Relaxed point defects in Cu4SiSnTe6 (P1)

Each is one defect in a periodic cell, named by the atoms that it adds and removes. Nearby atoms may have rearranged, and its site needn't be the most stable one. Unless it was free, the lattice is the bulk crystal's, which may come from another functional.

Si in place of one Cu atom (Cu15Si5Sn4Te24, charge +3), relaxed in r2SCAN+rVV10:
48
Lattice="8.5365 2.1049 -6.9399 -2.4694 8.4491 -6.9488 -1.2248 10.5905 6.9268" pbc="T T T"
Cu 6.275 8.893 -10.488
Te 3.98 9.159 -9.483
Te 3.786 13.224 -9.468
Cu 3.872 8.941 -6.936
Si 0.354 11.049 -6.882
Cu 3.905 13.288 -6.889
Si 3.977 17.369 -6.74
Te 5.13 11.103 -6.293
Te 5.195 6.862 -6.179
Te 1.477 8.931 -6.053
Te 1.487 13.188 -6.107
Te 5.136 19.526 -6.122
Te 5.193 15.292 -6.015
Si 5.128 6.813 -3.573
Cu 5.162 2.706 -3.484
Cu 1.43 9.069 -3.511
Sn -2.037 11.222 -3.45
Cu 1.444 13.183 -3.544
Cu 5.174 15.368 -3.461
Sn 1.486 4.733 -3.381
Sn 5.018 11.227 -3.448
Sn 1.382 17.489 -3.328
Te 2.792 7.107 -2.56
Te -0.913 8.761 -2.561
Te 6.471 8.835 -2.611
Te 6.453 13.395 -2.562
Te -0.858 13.52 -2.572
Te 2.835 2.4 -2.546
Te -1.133 4.794 -2.532
Te 2.455 11.136 -2.495
Te 2.817 15.156 -2.539
Te -1.26 17.464 -2.534
Cu -0.983 13.161 -0.056
Cu -0.866 4.773 0.001
Cu 2.774 6.818 -0.002
Cu 2.719 11.128 0.03
Cu 6.356 13.127 -0.036
Cu -0.98 17.458 -0.005
Si -0.858 8.98 0.063
Si 2.748 15.206 0.071
Te 0.283 2.592 0.674
Te 0.226 15.32 0.713
Te 0.348 6.869 0.806
Te 3.924 8.987 0.759
Te 0.282 11.12 0.812
Te 3.985 13.171 0.907
Cu 0.27 6.934 3.346
Cu 0.21 11.067 3.368

Si in place of one Cu atom (Cu15Si5Sn4Te24, charge +1), relaxed in r2SCAN+rVV10:
48
Lattice="8.5365 2.1049 -6.9399 -2.4694 8.4491 -6.9488 -1.2248 10.5905 6.9268" pbc="T T T"
Cu 6.32 8.961 -10.296
Te 3.665 13.36 -9.566
Te 3.952 9.242 -9.51
Cu 3.861 8.927 -6.983
Cu 3.914 13.275 -6.972
Cu 0.259 6.871 -6.921
Cu 7.586 6.865 -6.92
Si 0.326 11.037 -6.893
Si 4.094 17.545 -6.59
Te 5.033 6.686 -6.414
Te 5.121 11.079 -6.226
Te 1.482 13.176 -6.169
Te 1.486 8.944 -6.046
Te 5.175 15.307 -6.023
Te 5.232 19.677 -5.894
Si 5.246 7.127 -3.823
Cu 5.126 2.775 -3.552
Cu 1.405 13.09 -3.642
Cu 1.471 9.031 -3.498
Cu 5.187 15.327 -3.485
Sn 1.484 4.75 -3.416
Sn -2.16 11.18 -3.4
Sn 5.121 11.121 -3.338
Sn 1.436 17.514 -3.345
Te 2.778 15.058 -2.742
Te 2.816 2.412 -2.557
Te 2.854 7.064 -2.623
Te -0.866 13.442 -2.588
Te -1.129 4.754 -2.515
Te -0.86 8.811 -2.475
Te 2.497 11.118 -2.524
Te 6.46 13.372 -2.53
Te -1.185 17.46 -2.523
Te 6.562 8.911 -2.207
Si 2.693 15.113 -0.154
Cu -0.998 13.119 -0.059
Cu 2.724 6.809 -0.038
Cu 2.717 11.073 0.01
Cu 6.357 13.122 -0.003
Si -0.869 8.974 0.129
Te 0.254 2.609 0.704
Te 0.217 15.281 0.657
Te 3.967 8.973 0.767
Te 3.939 13.154 0.844
Te 0.3 6.839 0.881
Te 0.293 11.111 0.857
Cu 0.251 6.929 3.441
Cu 0.221 11.051 3.403

Sn in place of one Te atom (Cu16Si4Sn5Te23, charge -2), loosely relaxed in r2SCAN+rVV10:
48
Lattice="8.5365 2.1049 -6.9399 -2.4694 8.4491 -6.9488 -1.2248 10.5905 6.9268" pbc="T T T"
Cu 6.322 8.988 -10.507
Te 3.999 9.18 -9.54
Te 3.818 13.242 -9.471
Cu 7.578 6.933 -6.974
Cu 3.895 8.887 -7.001
Cu 0.278 6.895 -6.909
Cu 3.926 13.216 -6.932
Si 4.02 4.716 -6.829
Si 0.22 11.06 -6.81
Si 4.036 17.38 -6.84
Te 5.146 11.045 -6.297
Te 5.165 6.869 -6.096
Te 1.531 8.976 -6.064
Te 1.513 13.179 -6.096
Te 5.139 19.583 -6.136
Te 5.173 15.254 -6.009
Sn -2.177 11.173 -3.661
Cu 5.2 2.736 -3.498
Cu 5.139 6.809 -3.522
Cu 1.472 9.037 -3.508
Cu 1.415 13.169 -3.533
Cu 5.152 15.37 -3.458
Sn 5.13 11.165 -3.422
Sn 1.45 17.49 -3.371
Sn 1.484 4.801 -3.309
Te -1.179 4.831 -2.567
Te 2.807 7.086 -2.567
Te 2.883 2.464 -2.519
Te 6.475 8.807 -2.525
Te -0.873 8.858 -2.527
Te 2.517 11.125 -2.531
Te -0.902 13.386 -2.535
Te 6.465 13.41 -2.542
Te 2.799 15.13 -2.524
Te -1.17 17.474 -2.533
Cu 2.704 6.778 -0.024
Cu 2.703 11.099 0.014
Cu 6.328 13.127 -0.035
Cu -0.979 13.16 -0.004
Si -0.849 8.954 0.075
Sn 0.128 2.631 0.502
Te 3.946 8.953 0.719
Te 0.256 15.325 0.745
Te 0.295 6.83 0.892
Te 0.279 11.101 0.868
Te 3.94 13.184 0.881
Cu 0.261 11.107 3.437
Cu 0.289 6.914 3.452

Sn in place of one Cu atom (Cu15Si4Sn5Te24, charge +3), loosely relaxed in r2SCAN+rVV10:
48
Lattice="8.5365 2.1049 -6.9399 -2.4694 8.4491 -6.9488 -1.2248 10.5905 6.9268" pbc="T T T"
Cu 6.24 8.875 -10.538
Te 3.951 9.168 -9.526
Te 3.768 13.162 -9.456
Cu 4.007 8.902 -7.002
Si 4.012 4.709 -6.864
Cu 7.595 6.883 -6.926
Si 0.293 11.151 -6.919
Cu 3.948 13.223 -6.927
Si 3.994 17.388 -6.841
Te 1.545 8.93 -6.286
Te 5.127 11.077 -6.187
Te 5.175 6.839 -6.086
Te 1.525 13.222 -6.123
Te 5.163 15.29 -6.051
Te 5.111 19.562 -6.139
Cu 1.424 13.243 -3.589
Cu 5.164 2.687 -3.532
Cu 5.186 6.757 -3.549
Sn 1.529 9.02 -3.487
Sn -2.205 11.311 -3.459
Cu 5.133 15.41 -3.521
Sn 1.37 4.729 -3.428
Sn 5.283 11.135 -3.354
Sn 1.394 17.488 -3.36
Te 2.838 2.464 -2.571
Te -0.849 13.494 -2.572
Te 6.453 13.48 -2.579
Te 2.808 15.172 -2.557
Te -1.205 4.806 -2.507
Te 2.925 6.86 -2.463
Te 6.482 8.733 -2.506
Te -1.11 8.812 -2.482
Te -1.225 17.498 -2.544
Te 2.605 11.341 -2.441
Cu 6.323 13.144 -0.07
Cu -1.006 13.154 -0.06
Cu -1.008 17.424 -0.019
Cu 2.678 6.828 0.073
Cu 2.704 11.116 0.097
Si -0.862 8.973 0.198
Te 0.245 2.612 0.664
Te 3.935 8.975 0.74
Te 0.241 15.31 0.672
Te 0.271 11.139 0.844
Te 0.283 6.837 0.904
Te 3.959 13.202 0.875
Cu 0.252 6.95 3.442
Cu 0.22 11.098 3.397

Sn in place of one Cu atom (Cu15Si4Sn5Te24, charge +1), loosely relaxed in r2SCAN+rVV10:
48
Lattice="8.5365 2.1049 -6.9399 -2.4694 8.4491 -6.9488 -1.2248 10.5905 6.9268" pbc="T T T"
Cu 6.353 8.988 -10.503
Te 3.704 13.248 -9.562
Te 4.066 9.231 -9.477
Cu 7.393 6.547 -7.109
Cu 3.942 13.313 -7.067
Cu 3.951 8.973 -6.954
Si 0.358 10.865 -6.901
Si 4.162 17.54 -6.875
Si 3.936 4.711 -6.849
Te 5.076 11.202 -6.233
Te 5.073 6.841 -6.06
Te 1.56 8.814 -6.055
Te 1.592 12.898 -6.097
Te 5.138 15.325 -6.102
Cu 5.112 15.327 -3.565
Cu 5.186 2.67 -3.528
Cu 5.069 6.894 -3.463
Cu 1.515 8.95 -3.5
Cu 1.448 13.133 -3.533
Sn -2.188 11.184 -3.363
Sn 5.164 11.202 -3.363
Sn 1.547 17.562 -3.391
Sn 1.484 4.765 -3.265
Te -1.114 17.44 -2.653
Te 2.865 2.373 -2.558
Te -1.2 4.761 -2.642
Te 2.528 11.08 -2.593
Te -0.86 13.459 -2.594
Te 6.483 13.455 -2.569
Te 2.783 15.135 -2.565
Te -0.842 8.825 -2.543
Te 6.505 8.842 -2.504
Te 2.779 7.061 -2.37
Cu 2.661 11.319 -0.1
Cu -1.003 13.133 -0.059
Cu -0.871 17.381 -0.114
Cu 6.377 13.154 -0.042
Si -0.963 9.029 0.054
Te 0.305 2.575 0.737
Sn 2.483 6.887 0.69
Te 4.196 9.423 0.715
Te 0.306 11.103 0.818
Te 0.214 15.255 0.781
Te -3.226 17.551 0.813
Te -0.418 6.696 0.908
Te 3.971 13.253 0.854
Cu 0.281 6.915 3.36
Cu 0.24 11.051 3.372

One interstitial Cu atom (Cu33Si8Sn8Te48, charge +1), relaxed in r2SCAN+rVV10:
97
Lattice="-7.3117 -12.6954 0.013 -14.6617 -0.0035 -0.0025 2.4113 4.2063 -13.8822" pbc="T T T"
Cu -13.159 -3.731 -13.85
Cu -2.079 2.637 -13.864
Si -9.429 -5.862 -13.781
Si -16.785 -5.802 -13.793
Cu -5.849 -3.738 -13.85
Si -5.8 0.438 -13.798
Si -13.111 0.467 -13.793
Te -8.323 0.441 -13.159
Te -11.964 -5.897 -13.132
Te -4.648 -5.899 -13.149
Te -0.976 0.433 -13.146
Te -4.56 2.584 -13.065
Te -15.74 -8.01 -13.021
Te -15.588 -3.705 -13.001
Te -8.276 -3.727 -13.002
Te -11.966 -1.638 -12.965
Te -4.64 -1.65 -12.966
Te -11.961 2.607 -13.018
Te -8.272 -7.958 -12.944
Cu -13.626 -8.81 -11.621
Cu -11.993 2.569 -10.453
Cu -15.609 -7.929 -10.427
Cu -8.287 -7.895 -10.41
Cu -15.649 -3.782 -10.441
Cu -8.312 -3.781 -10.437
Cu -11.972 -1.552 -10.425
Cu -4.631 -1.558 -10.427
Cu -4.634 2.565 -10.422
Sn -11.935 -5.759 -10.275
Sn -4.612 -5.771 -10.289
Sn -8.318 0.512 -10.307
Sn -0.95 0.573 -10.288
Te -17.962 -8.148 -9.451
Te -14.556 -5.84 -9.457
Te -10.629 -3.485 -9.492
Te -3.304 -3.502 -9.492
Te 0.351 2.853 -9.505
Te -10.628 -8.124 -9.428
Te -7.224 -5.83 -9.434
Te -14.315 -1.799 -9.448
Te -6.969 -1.808 -9.442
Te -10.919 0.517 -9.442
Te -3.569 0.507 -9.44
Te -7.005 2.771 -9.39
Cu -7.092 -10.147 -6.977
Cu -10.761 -3.804 -6.978
Cu -3.434 -3.804 -6.976
Cu -14.371 -5.816 -6.923
Cu -7.026 -5.825 -6.905
Cu -10.71 0.507 -6.914
Cu -3.372 0.517 -6.908
Cu -14.402 -10.12 -6.795
Si -17.961 -7.961 -6.833
Si -10.618 -7.963 -6.811
Si -14.311 -1.618 -6.836
Si -6.982 -1.621 -6.827
Te -13.151 -7.961 -6.176
Te -5.836 -8.002 -6.216
Te -9.512 -1.658 -6.202
Te -2.181 -1.659 -6.207
Te -16.796 -5.824 -6.071
Te -9.459 -5.819 -6.065
Te -13.146 0.527 -6.088
Te -5.798 0.508 -6.053
Te -16.844 -10.088 -6.012
Te -9.487 -10.084 -6.017
Te -13.166 -3.734 -6.041
Te -5.833 -3.73 -6.02
Cu -16.832 -9.999 -3.473
Cu -9.491 -10.003 -3.478
Cu -16.854 -5.884 -3.51
Cu -9.524 -5.883 -3.503
Cu -13.175 -3.674 -3.501
Cu -5.833 -3.657 -3.482
Cu -13.204 0.476 -3.533
Cu -5.861 0.47 -3.491
Sn -5.83 -7.868 -3.36
Sn -9.499 -1.54 -3.355
Sn -2.16 -1.531 -3.354
Sn -13.152 -7.879 -3.318
Te -11.841 -5.6 -2.554
Te -4.51 -5.606 -2.557
Te -12.124 -1.59 -2.559
Te -8.193 0.744 -2.562
Te -0.855 0.746 -2.563
Te -19.181 -10.236 -2.514
Te -11.834 -10.244 -2.506
Te -15.771 -7.933 -2.497
Te -8.439 -7.934 -2.5
Te -15.518 -3.902 -2.522
Te -8.183 -3.904 -2.522
Te -4.775 -1.586 -2.504
Cu -8.294 -12.261 -0.036
Cu -15.67 -12.244 -0.037
Cu -11.98 -5.921 -0.039
Cu -4.65 -5.907 -0.043
Cu -11.979 -1.658 -0.048
